Relaxed crystal structures

Co3Ni8 (C2/m), relaxed in r2SCAN:
{"group": "C2/m", "cell": {"a": 7.864, "b": 3.468, "c": 8.802, "beta": 104.37}, "sites": [["Co", "2a", 0, 0, 0], ["Co", "4i", 0.4572, 0, 0.1813], ["Ni", "4i", 0.0874, 0, 0.6361], ["Ni", "4i", 0.1833, 0, 0.2708], ["Ni", "4i", 0.2717, 0, 0.9096], ["Ni", "4i", 0.3621, 0, 0.5464]]}

GdNiGe (Pnma), relaxed in r2SCAN:
{"group": "Pnma", "cell": {"a": 7.025, "b": 4.244, "c": 7.247}, "sites": [["Gd", "4c", 0.0097, 0.25, 0.206], ["Ni", "4c", 0.3088, 0.25, 0.9178], ["Ge", "4c", 0.1954, 0.25, 0.5886]]}
